Relaxed structures from a DFT study of interstitial Cu in GaAs (F-43m)

They can include metastable forms and reference structures, such as a clean host or a free molecule. Learned potentials proposed many of the starting structures, and made any amorphous part.

A periodic cell (As128CuGa128, charge +1), relaxed in HSE06:
257
Lattice="-11.3671 11.3671 11.3671 11.3671 -11.3671 11.3671 11.3671 11.3671 -11.3671" pbc="T T T"
Ga 11.367 8.525 -8.52
Ga 8.527 11.365 -8.524
As 7.104 7.105 -7.104
As 12.787 7.105 -7.103
As 9.946 9.946 -7.103
As 7.107 12.785 -7.103
Ga 5.684 5.686 -5.682
Ga 11.367 5.683 -5.684
Ga 8.525 8.525 -5.684
Ga 5.684 11.365 -5.685
As 7.107 4.265 -4.264
As 12.787 4.263 -4.264
As 4.262 7.105 -4.263
As 9.946 7.104 -4.264
As 7.104 9.946 -4.264
As 4.264 12.785 -4.262
Ga 5.692 2.851 -2.837
Ga 2.843 5.688 -2.84
Ga 8.526 5.685 -2.843
Ga 14.21 5.682 -2.846
Ga 5.682 8.526 -2.844
Ga 11.367 8.525 -2.847
Ga 8.523 11.369 -2.846
Ga 5.683 14.209 -2.844
Ga 2.847 17.045 -2.836
As 1.413 1.432 -1.409
As 7.106 1.421 -1.42
As 18.468 1.424 -1.418
As 4.263 4.265 -1.42
As 9.945 4.261 -1.424
As 15.63 4.262 -1.423
As 1.42 7.105 -1.421
As 7.102 7.104 -1.424
As 12.788 7.104 -1.426
As 4.259 9.945 -1.424
As 9.945 9.946 -1.426
As 1.421 12.785 -1.419
As 7.103 12.788 -1.423
As 4.265 15.627 -1.418
As 1.429 18.463 -1.412
Ga 0.001 0 0.011
Ga 5.692 0.005 0.009
Ga 8.527 2.842 0
Ga 14.213 2.833 -0.009
Ga 2.846 2.851 0.009
Ga 0.001 5.686 0
Ga 5.683 5.686 0
Ga 11.368 5.683 -0.011
Ga 2.839 8.526 -0.001
Ga 8.524 8.527 -0.011
Ga -0.002 11.365 0
Ga 5.674 11.372 -0.009
Ga 2.839 14.209 0
Ga -0.002 17.05 0.011
As 1.421 -1.421 1.426
As 7.107 -1.422 1.424
As 12.787 -1.422 1.421
As 18.47 -1.42 1.424
As -1.422 1.422 1.424
As 4.263 1.421 1.423
As 9.945 1.418 1.419
As 15.63 1.418 1.42
As 1.419 4.266 1.424
As 7.101 4.26 1.418
As 12.78 4.251 1.409
As -1.421 7.105 1.421
As 4.259 7.104 1.419
As 9.937 7.095 1.412
As 1.42 9.946 1.421
As 7.092 9.938 1.409
As -1.42 12.785 1.424
As 4.26 12.789 1.42
As 1.421 15.628 1.424
As -1.422 18.471 1.426
Ga 5.684 -2.841 2.844
Ga 11.367 -2.842 2.842
Ga 17.05 -2.843 2.844
Ga 2.843 0.002 2.846
Ga 8.527 -0.002 2.843
Ga 14.21 -0.004 2.84
Ga 0.001 2.842 2.844
Ga 5.683 2.842 2.844
Ga 11.368 2.83 2.841
Ga 17.059 2.833 2.837
Ga 14.263 5.629 2.787
Ga -2.838 5.682 2.84
Ga 2.84 5.685 2.843
Ga 8.519 5.678 2.836
Ga -0.001 8.525 2.842
Ga 5.672 8.527 2.841
Ga 11.366 8.525 2.794
Ga -2.841 11.365 2.843
Ga 2.837 11.369 2.84
Ga 8.47 11.422 2.787
Ga -0.002 14.208 2.844
Ga 5.674 14.218 2.837
Ga -2.844 17.049 2.846
Ga 2.839 17.052 2.843
As 12.818 7.074 4.232
As 9.915 9.977 4.232
As 7.104 -4.262 4.263
As 12.787 -4.261 4.263
As 4.262 -1.421 4.263
As 9.946 -1.422 4.263
As 15.629 -1.422 4.263
As 1.42 1.421 4.263
As 7.102 1.418 4.262
As 12.788 1.415 4.262
As -1.421 4.263 4.263
As 4.259 4.261 4.262
As 9.937 4.254 4.254
As 15.641 4.251 4.27
As -4.258 7.104 4.262
As 1.419 7.105 4.263
As 7.095 7.095 4.254
As -1.42 9.946 4.263
As 4.257 9.947 4.262
As -4.26 12.789 4.262
As 1.42 12.788 4.263
As 7.092 12.8 4.27
As -1.421 15.63 4.263
As 4.259 15.633 4.264
Ga 5.682 -5.681 5.682
Ga 11.367 -5.678 5.684
Ga 2.841 -2.842 5.684
Ga 8.525 -2.842 5.683
Ga 14.208 -2.842 5.683
Ga -0.001 0 5.683
Ga 5.682 -0.002 5.685
Ga 11.367 -0.006 5.683
Ga -2.84 2.841 5.682
Ga 2.839 2.841 5.685
Ga 8.525 2.83 5.685
Ga 14.209 2.83 5.682
Ga 11.366 5.636 5.684
Ga -5.673 5.683 5.682
Ga -0.001 5.683 5.683
Ga 5.672 5.683 5.685
Ga -2.837 8.525 5.683
Ga 2.836 8.525 5.683
Ga 8.477 8.525 5.684
Cu 11.366 8.525 5.684
Ga -5.673 11.367 5.685
Ga -0.001 11.367 5.683
Ga 5.672 11.367 5.682
Ga -2.84 14.209 5.685
Ga 2.839 14.209 5.682
As 7.102 -7.102 7.105
As 12.788 -7.099 7.105
As 4.262 -4.262 7.104
As 9.946 -4.261 7.104
As 1.42 -1.421 7.103
As 7.104 -1.422 7.104
As 12.787 -1.422 7.104
As -1.421 1.421 7.104
As 4.259 1.418 7.103
As 9.945 1.415 7.105
As -4.26 4.261 7.105
As 1.42 4.263 7.104
As 7.092 4.251 7.097
As 12.796 4.254 7.113
As -7.096 7.095 7.113
As -1.42 7.104 7.104
As 4.257 7.104 7.105
As 9.915 7.074 7.135
As -4.258 9.946 7.105
As 1.419 9.946 7.104
As 7.095 9.955 7.113
As -7.093 12.799 7.097
As -1.421 12.788 7.104
As 4.259 12.789 7.105
Ga 11.368 -8.514 8.526
Ga 8.526 -5.682 8.524
Ga 5.684 -2.843 8.523
Ga 11.367 -2.842 8.525
Ga 2.839 -0.002 8.524
Ga 8.523 -0.004 8.527
Ga 14.207 -0.002 8.523
Ga -0.002 2.842 8.523
Ga 5.674 2.833 8.53
Ga 11.365 2.83 8.525
Ga -2.841 5.685 8.524
Ga 2.837 5.682 8.527
Ga -5.673 8.527 8.526
Ga -0.001 8.525 8.525
Ga 5.672 8.524 8.526
Ga -2.838 11.369 8.527
Ga 2.84 11.365 8.524
Ga 8.519 11.373 8.531
Ga 0.001 14.208 8.523
Ga 5.683 14.209 8.523
Ga 8.469 5.628 8.581
Ga 11.367 8.525 8.573
Ga -8.471 11.422 8.58
As 9.945 -7.102 9.948
As 7.107 -4.261 9.943
As 4.264 -1.42 9.943
As 9.946 -1.422 9.946
As 1.421 1.422 9.943
As 7.103 1.419 9.947
As -1.42 4.266 9.943
As 4.26 4.262 9.947
As -4.26 7.104 9.948
As 1.42 7.105 9.946
As -1.421 9.946 9.946
As 4.259 9.947 9.948
As 1.419 12.785 9.943
As 9.953 4.251 9.958
As 7.092 7.112 9.958
As -7.093 9.939 9.958
As 9.937 9.955 9.955
Ga 8.527 -8.525 11.367
Ga 5.692 -5.688 11.358
Ga 2.842 -2.843 11.356
Ga 8.527 -2.843 11.366
Ga -0.002 0 11.356
Ga 5.683 -0.003 11.367
Ga 2.839 2.842 11.367
Ga 8.52 2.833 11.376
Ga -2.847 2.851 11.358
Ga -5.684 5.686 11.367
Ga -0.002 5.686 11.366
Ga 5.674 5.679 11.376
Ga -8.526 8.527 11.378
Ga -2.84 8.526 11.368
Ga 2.839 8.524 11.368
Ga 8.525 8.524 11.378
Ga 0.001 11.365 11.366
Ga 5.683 11.364 11.367
As 7.106 -7.105 12.787
As 4.274 -4.255 12.776
As 1.429 -1.412 12.779
As 7.107 -1.42 12.786
As -1.414 1.432 12.776
As 4.265 1.424 12.785
As -4.264 4.265 12.787
As 1.421 4.265 12.786
As 7.103 4.262 12.79
As -7.104 7.104 12.791
As -1.421 7.105 12.788
As 4.259 7.106 12.791
Ga 5.694 -2.843 14.208
Ga 2.847 0.005 14.203
Ga 5.683 2.842 14.211
Ga -0.002 2.853 14.208
Ga -2.844 5.688 14.207
Ga 2.839 5.685 14.211
As 4.271 -1.412 15.621
As 1.429 1.43 15.621
As -1.422 4.268 15.629
As 4.264 4.265 15.629
Ga -2.843 2.853 17.049
Ga 2.889 -2.842 17.051
Ga -0.001 0.048 17.051
Ga 2.842 2.853 17.052
As 1.451 -1.39 18.502
As -1.43 1.43 18.48

A periodic cell (As128CuGa128, charge +1), relaxed in DD-r2SCAN (8.6% exact exchange):
257
Lattice="-11.3151 11.3151 11.3151 11.3151 -11.3151 11.3151 11.3151 11.3151 -11.3151" pbc="T T T"
Ga 11.314 8.486 -8.481
Ga 8.487 11.313 -8.484
As 7.071 7.072 -7.071
As 12.728 7.072 -7.07
As 9.9 9.901 -7.07
As 7.074 12.727 -7.07
Ga 5.657 5.66 -5.656
Ga 11.314 5.657 -5.657
Ga 8.485 8.486 -5.657
Ga 5.657 11.313 -5.658
As 7.074 4.246 -4.244
As 12.728 4.243 -4.244
As 4.242 7.073 -4.243
As 9.9 7.072 -4.244
As 7.071 9.9 -4.244
As 4.244 12.727 -4.242
Ga 5.665 2.838 -2.824
Ga 16.971 2.829 -2.831
Ga 2.829 5.662 -2.827
Ga 8.487 5.659 -2.83
Ga 14.144 5.656 -2.833
Ga 5.656 8.487 -2.831
Ga 11.314 8.486 -2.834
Ga 8.484 11.317 -2.833
Ga 5.657 14.144 -2.831
Ga 2.834 16.967 -2.823
As 1.406 1.425 -1.403
As 7.073 1.415 -1.414
As 18.383 1.417 -1.411
As 4.243 4.245 -1.414
As 9.899 4.242 -1.417
As 15.558 4.243 -1.416
As 1.413 7.073 -1.414
As 7.07 7.071 -1.417
As 12.729 7.072 -1.419
As 4.239 9.899 -1.417
As 9.899 9.901 -1.419
As 1.414 12.727 -1.413
As 7.07 12.73 -1.416
As 4.245 15.555 -1.411
As 1.422 18.378 -1.405
Ga 0 0.001 0.011
Ga 5.665 0.005 0.009
Ga 16.971 -0.003 0.001
Ga 2.832 2.838 0.009
Ga 8.488 2.829 0
Ga 14.148 2.82 -0.008
Ga 0 5.66 0.001
Ga 5.656 5.66 0
Ga 11.315 5.657 -0.011
Ga 2.826 8.487 0
Ga 8.485 8.488 -0.011
Ga -0.002 11.313 0.001
Ga 5.648 11.32 -0.008
Ga 2.825 14.144 0.001
Ga -0.002 16.972 0.011
As 1.414 -1.414 1.42
As 7.074 -1.416 1.417
As 12.728 -1.415 1.415
As 18.385 -1.414 1.417
As -1.416 1.416 1.417
As 4.243 1.415 1.417
As 9.899 1.412 1.413
As 15.558 1.412 1.414
As 1.412 4.246 1.417
As 7.068 4.24 1.412
As 12.721 4.232 1.404
As -1.415 7.072 1.415
As 4.239 7.071 1.413
As 9.891 7.063 1.406
As 1.413 9.9 1.415
As 7.06 9.893 1.404
As -1.414 12.727 1.417
As 4.24 12.73 1.414
As 1.414 15.557 1.417
As -1.416 18.387 1.42
Ga 5.657 -2.828 2.831
Ga 11.314 -2.829 2.829
Ga 16.971 -2.83 2.831
Ga 2.829 0.002 2.833
Ga 8.487 -0.002 2.831
Ga 14.145 -0.004 2.827
Ga 0 2.829 2.831
Ga 5.656 2.829 2.832
Ga 11.315 2.818 2.828
Ga 16.98 2.82 2.824
Ga 14.196 5.604 2.776
Ga -2.826 5.656 2.827
Ga 2.826 5.659 2.831
Ga 8.479 5.652 2.823
Ga -0.001 8.486 2.829
Ga 5.645 8.488 2.829
Ga 11.314 8.486 2.782
Ga -2.828 11.313 2.831
Ga 2.824 11.317 2.827
Ga 8.432 11.368 2.776
Ga -0.002 14.143 2.831
Ga 5.648 14.153 2.824
Ga -2.831 16.971 2.833
Ga 2.826 16.974 2.831
As 7.071 -4.242 4.244
As 12.728 -4.242 4.244
As 4.242 -1.415 4.244
As 9.9 -1.416 4.244
As 15.557 -1.415 4.244
As 1.413 1.414 4.244
As 7.069 1.412 4.243
As 12.729 1.409 4.243
As -1.415 4.243 4.244
As 4.239 4.242 4.243
As 9.891 4.234 4.234
As 12.757 7.043 4.214
As -4.239 7.072 4.243
As 1.412 7.072 4.243
As 7.062 7.063 4.234
As -1.414 9.901 4.243
As 4.237 9.901 4.243
As 9.871 9.93 4.215
As -4.241 12.731 4.243
As 1.413 12.73 4.244
As -1.415 15.558 4.244
As 4.239 15.561 4.245
As 15.568 4.232 4.251
As 7.06 12.741 4.251
Ga 5.656 -5.655 5.657
Ga 11.314 -5.652 5.658
Ga 2.828 -2.829 5.658
Ga 8.485 -2.829 5.658
Ga 14.143 -2.829 5.658
Ga -0.001 0 5.658
Ga 5.656 -0.002 5.659
Ga 11.314 -0.005 5.658
Ga -2.828 2.828 5.657
Ga 2.826 2.828 5.659
Ga 8.485 2.818 5.659
Ga 14.143 2.818 5.656
Ga 11.314 5.61 5.658
Ga -5.647 5.657 5.656
Ga -0.001 5.657 5.658
Ga 5.645 5.657 5.659
Ga -2.824 8.486 5.658
Ga 2.822 8.486 5.658
Ga 8.438 8.486 5.658
Cu 11.314 8.487 5.658
Ga -5.648 11.316 5.659
Ga -0.001 11.315 5.658
Ga 5.645 11.316 5.656
Ga -2.828 14.144 5.659
Ga 2.826 14.144 5.657
As 7.07 -7.069 7.073
As 12.729 -7.067 7.073
As 4.242 -4.243 7.071
As 9.9 -4.242 7.072
As 1.413 -1.414 7.071
As 7.071 -1.415 7.072
As 12.728 -1.416 7.072
As -1.415 1.415 7.071
As 4.239 1.412 7.071
As 9.899 1.409 7.073
As -4.241 4.242 7.073
As 1.413 4.243 7.072
As 7.06 4.232 7.065
As 12.737 4.234 7.081
As 9.871 7.043 7.101
As -7.064 7.063 7.081
As -1.414 7.072 7.072
As 4.237 7.072 7.072
As -4.239 9.901 7.072
As 1.412 9.901 7.072
As 7.062 9.91 7.081
As -7.062 12.741 7.065
As -1.415 12.73 7.072
As 4.239 12.731 7.073
Ga 11.315 -8.475 8.487
Ga 8.487 -5.656 8.485
Ga 5.657 -2.83 8.484
Ga 11.314 -2.829 8.487
Ga 2.826 -0.002 8.485
Ga 8.484 -0.004 8.488
Ga 14.141 -0.002 8.485
Ga -0.002 2.829 8.484
Ga 5.648 2.82 8.491
Ga 11.313 2.818 8.487
Ga 8.432 5.604 8.54
Ga -2.828 5.659 8.485
Ga 2.824 5.656 8.488
Ga -5.647 8.488 8.487
Ga -0.001 8.486 8.487
Ga 5.646 8.485 8.487
Ga 11.314 8.486 8.534
Ga -2.826 11.317 8.488
Ga 2.826 11.313 8.485
Ga 8.479 11.321 8.492
Ga -8.434 11.368 8.54
Ga 0 14.143 8.484
As 9.899 -7.069 9.902
As 7.074 -4.242 9.898
As 4.244 -1.414 9.898
As 9.9 -1.415 9.901
As 1.414 1.416 9.898
As 7.07 1.412 9.902
As -1.414 4.246 9.898
As 4.24 4.243 9.901
As 9.907 4.232 9.912
As -4.241 7.071 9.902
As 1.413 7.072 9.901
As 7.06 7.079 9.912
As -7.062 9.893 9.912
As -1.415 9.9 9.901
As 4.239 9.901 9.902
As 9.891 9.91 9.91
As 1.412 12.727 9.898
Ga 8.488 -8.486 11.316
Ga 5.665 -5.662 11.307
Ga 2.828 -2.83 11.304
Ga 8.487 -2.83 11.315
Ga -0.002 0.001 11.304
Ga 5.657 -0.003 11.315
Ga -2.835 2.837 11.307
Ga 2.825 2.829 11.315
Ga 8.481 2.82 11.324
Ga -5.658 5.66 11.316
Ga -0.002 5.66 11.315
Ga 5.648 5.653 11.324
Ga -8.487 8.488 11.326
Ga -2.828 8.488 11.316
Ga 2.826 8.485 11.316
Ga 8.485 8.485 11.326
Ga 0 11.313 11.315
As 7.073 -7.072 12.729
As 4.253 -4.236 12.719
As 1.422 -1.405 12.721
As 7.074 -1.414 12.728
As -1.408 1.425 12.719
As 4.245 1.417 12.727
As -4.245 4.245 12.729
As 1.414 4.246 12.728
As 7.07 4.243 12.732
As -7.072 7.072 12.732
As -1.415 7.073 12.73
As 4.239 7.073 12.733
Ga 5.667 -2.83 14.144
Ga 2.834 0.006 14.138
Ga -0.002 2.84 14.144
Ga 5.657 2.829 14.147
Ga -2.831 5.662 14.142
Ga 2.826 5.659 14.146
As 4.251 -1.405 15.549
As 1.422 1.423 15.55
As -1.416 4.248 15.558
As 4.244 4.246 15.558
Ga 2.875 -2.829 16.973
Ga -0.001 0.047 16.973
Ga -2.83 2.84 16.972
Ga 2.828 2.84 16.974
As 1.442 -1.385 18.416
As -1.424 1.423 18.396

A periodic cell (As128CuGa128, charge +1), relaxed in r2SCAN:
257
Lattice="-11.3357 11.3357 11.3357 11.3357 -11.3357 11.3357 11.3357 11.3357 -11.3357" pbc="T T T"
Ga 11.335 8.502 -8.496
Ga 8.502 11.334 -8.5
As 7.084 7.085 -7.084
As 12.752 7.085 -7.083
As 9.918 9.919 -7.083
As 7.086 12.75 -7.083
Ga 5.667 5.67 -5.666
Ga 11.335 5.668 -5.668
Ga 8.501 8.502 -5.668
Ga 5.667 11.334 -5.669
As 7.086 4.254 -4.252
As 12.751 4.251 -4.251
As 4.25 7.086 -4.251
As 9.918 7.085 -4.252
As 7.084 9.918 -4.251
As 4.251 12.75 -4.25
Ga 5.675 2.843 -2.829
Ga 11.336 2.834 -2.836
Ga 17.002 2.834 -2.836
Ga 2.835 5.672 -2.832
Ga 8.502 5.67 -2.835
Ga 14.17 5.666 -2.838
Ga 5.666 8.503 -2.836
Ga 11.335 8.502 -2.839
Ga 8.499 11.337 -2.838
Ga 5.667 14.169 -2.836
Ga 2.839 16.998 -2.828
As 1.408 1.428 -1.406
As 7.086 1.418 -1.416
As 18.416 1.42 -1.414
As 9.917 4.25 -1.419
As 4.25 4.253 -1.416
As 15.586 4.25 -1.419
As 1.416 7.086 -1.417
As 7.082 7.084 -1.419
As 12.752 7.085 -1.422
As 4.247 9.917 -1.419
As 9.917 9.919 -1.422
As 1.416 12.75 -1.415
As 7.083 12.753 -1.419
As 4.253 15.584 -1.414
As 1.425 18.411 -1.408
Ga 0 0 0.011
Ga 5.675 0.005 0.009
Ga 17.002 -0.003 0.001
Ga 2.838 2.843 0.009
Ga 8.503 2.834 0
Ga 14.173 2.825 -0.008
Ga 0 5.67 0.001
Ga 5.667 5.671 0
Ga 11.336 5.668 -0.011
Ga 2.831 8.503 0
Ga 8.5 8.503 -0.011
Ga -0.002 11.334 0.001
Ga 5.658 11.341 -0.008
Ga 2.83 14.169 0.001
Ga -0.002 17.003 0.011
As 1.416 -1.417 1.423
As 7.087 -1.418 1.42
As 12.751 -1.418 1.417
As 18.418 -1.416 1.42
As -1.418 1.418 1.42
As 4.25 1.418 1.42
As 9.917 1.414 1.416
As 15.586 1.415 1.417
As 7.081 4.248 1.414
As 12.744 4.24 1.406
As 1.414 4.254 1.42
As -1.417 7.085 1.417
As 4.247 7.084 1.416
As 9.909 7.076 1.409
As 1.415 9.918 1.417
As 7.073 9.911 1.406
As -1.416 12.75 1.42
As 4.248 12.753 1.417
As 1.416 15.585 1.42
As -1.418 18.42 1.422
Ga 5.667 -2.833 2.836
Ga 11.335 -2.834 2.834
Ga 17.002 -2.835 2.836
Ga 2.835 0.002 2.838
Ga 8.502 -0.002 2.836
Ga 14.17 -0.004 2.832
Ga 0 2.834 2.836
Ga 5.667 2.834 2.837
Ga 11.336 2.823 2.834
Ga 17.011 2.825 2.829
Ga 14.222 5.615 2.781
Ga -2.831 5.666 2.833
Ga 2.831 5.669 2.836
Ga 8.495 5.662 2.828
Ga -0.001 8.502 2.834
Ga 5.656 8.503 2.834
Ga 11.335 8.502 2.788
Ga -2.833 11.334 2.836
Ga 2.829 11.337 2.833
Ga 8.447 11.389 2.781
Ga -0.002 14.169 2.836
Ga 5.658 14.178 2.829
Ga -2.837 17.002 2.838
Ga 2.831 17.005 2.836
As 9.909 4.242 4.242
As 7.075 7.076 4.242
As 12.779 7.057 4.223
As 9.89 9.947 4.223
As 7.084 -4.25 4.252
As 12.752 -4.249 4.251
As 4.25 -1.417 4.252
As 9.918 -1.418 4.251
As 15.586 -1.418 4.252
As 1.416 1.417 4.252
As 7.082 1.414 4.251
As 12.752 1.412 4.251
As 4.247 4.25 4.251
As 15.597 4.24 4.259
As -1.417 4.251 4.252
As -4.247 7.085 4.251
As 1.414 7.085 4.251
As -1.416 9.919 4.251
As 4.245 9.919 4.251
As -4.249 12.754 4.251
As 1.415 12.753 4.252
As 7.073 12.764 4.259
As -1.418 15.587 4.252
As 4.247 15.589 4.253
Ga 5.666 -5.666 5.667
Ga 11.335 -5.662 5.668
Ga 2.833 -2.834 5.668
Ga 8.501 -2.834 5.668
Ga 14.169 -2.834 5.668
Ga -0.001 0 5.668
Ga 5.666 -0.002 5.669
Ga 11.335 -0.005 5.668
Ga -2.833 2.834 5.667
Ga 2.831 2.833 5.669
Ga 8.5 2.823 5.669
Ga 14.169 2.823 5.667
Ga 11.335 5.622 5.668
Ga -5.658 5.668 5.667
Ga -0.001 5.668 5.668
Ga 5.656 5.668 5.669
Ga -2.83 8.502 5.668
Ga 2.827 8.502 5.668
Ga 8.455 8.502 5.668
Cu 11.334 8.503 5.669
Ga -5.658 11.336 5.669
Ga -0.001 11.336 5.668
Ga 5.656 11.336 5.667
Ga -2.833 14.17 5.669
Ga 2.831 14.17 5.667
As 7.082 -7.082 7.086
As 12.752 -7.079 7.085
As 4.25 -4.25 7.084
As 9.918 -4.249 7.085
As 1.416 -1.417 7.084
As 7.084 -1.418 7.085
As 12.752 -1.418 7.085
As -1.418 1.417 7.084
As 4.247 1.414 7.084
As 9.917 1.412 7.085
As -4.249 4.25 7.086
As 7.073 4.24 7.078
As 12.761 4.242 7.094
As 1.415 4.251 7.085
As -7.077 7.076 7.094
As -1.416 7.085 7.085
As 4.245 7.085 7.085
As 9.89 7.057 7.113
As -4.247 9.919 7.085
As 1.414 9.919 7.085
As 7.075 9.928 7.094
As -7.075 12.764 7.078
As -1.417 12.753 7.085
As 4.247 12.754 7.086
Ga 11.336 -8.491 8.502
Ga 8.502 -5.666 8.5
Ga 5.667 -2.835 8.5
Ga 11.335 -2.834 8.502
Ga 2.831 -0.002 8.5
Ga 8.499 -0.004 8.504
Ga 14.167 -0.002 8.5
Ga -0.002 2.834 8.5
Ga 5.658 2.825 8.507
Ga 11.333 2.823 8.502
Ga -2.833 5.67 8.5
Ga 2.829 5.666 8.504
Ga -5.658 8.503 8.502
Ga -0.001 8.502 8.502
Ga 5.656 8.501 8.502
Ga 11.335 8.502 8.548
Ga -2.831 11.337 8.504
Ga 2.831 11.334 8.5
Ga 8.495 11.342 8.508
Ga 8.447 5.615 8.555
Ga -8.449 11.389 8.556
As 9.917 -7.082 9.92
As 7.086 -4.249 9.916
As 4.251 -1.416 9.916
As 9.918 -1.418 9.919
As 1.416 1.418 9.916
As 7.083 1.415 9.92
As 9.925 4.24 9.93
As -1.416 4.254 9.916
As 4.248 4.25 9.919
As -4.249 7.084 9.92
As 1.415 7.085 9.919
As 7.073 7.092 9.93
As -7.075 9.911 9.93
As -1.417 9.918 9.919
As 4.247 9.919 9.92
As 9.909 9.928 9.928
As 1.414 12.75 9.916
Ga 8.503 -8.501 11.336
Ga 5.675 -5.673 11.327
Ga 2.833 -2.835 11.325
Ga 8.503 -2.835 11.336
Ga -0.002 0 11.325
Ga 5.667 -0.003 11.336
Ga -2.84 2.843 11.327
Ga 2.83 2.834 11.336
Ga 8.496 2.825 11.345
Ga -5.669 5.671 11.336
Ga -0.002 5.67 11.335
Ga 5.658 5.663 11.345
Ga -8.502 8.503 11.347
Ga -2.833 8.503 11.336
Ga 2.831 8.501 11.336
Ga 8.5 8.501 11.347
Ga 0 11.334 11.335
As 4.261 -4.243 12.742
As 1.425 -1.408 12.744
As -1.41 1.428 12.742
As 4.253 1.42 12.75
As 7.086 -7.085 12.752
As 7.086 -1.416 12.752
As -4.252 4.253 12.752
As 1.416 4.254 12.752
As 7.083 4.25 12.755
As -7.084 7.084 12.756
As -1.418 7.086 12.753
As 4.247 7.086 12.756
Ga 5.678 -2.835 14.17
Ga 2.839 0.006 14.164
Ga -0.002 2.845 14.17
Ga 5.667 2.834 14.172
Ga -2.837 5.672 14.168
Ga 2.831 5.669 14.172
As 4.258 -1.408 15.578
As 1.425 1.426 15.578
As -1.418 4.256 15.587
As 4.251 4.254 15.586
Ga 2.879 -2.834 17.004
Ga -0.001 0.046 17.004
Ga -2.835 2.845 17.003
Ga 2.833 2.845 17.005
As 1.444 -1.389 18.449
As -1.427 1.426 18.43
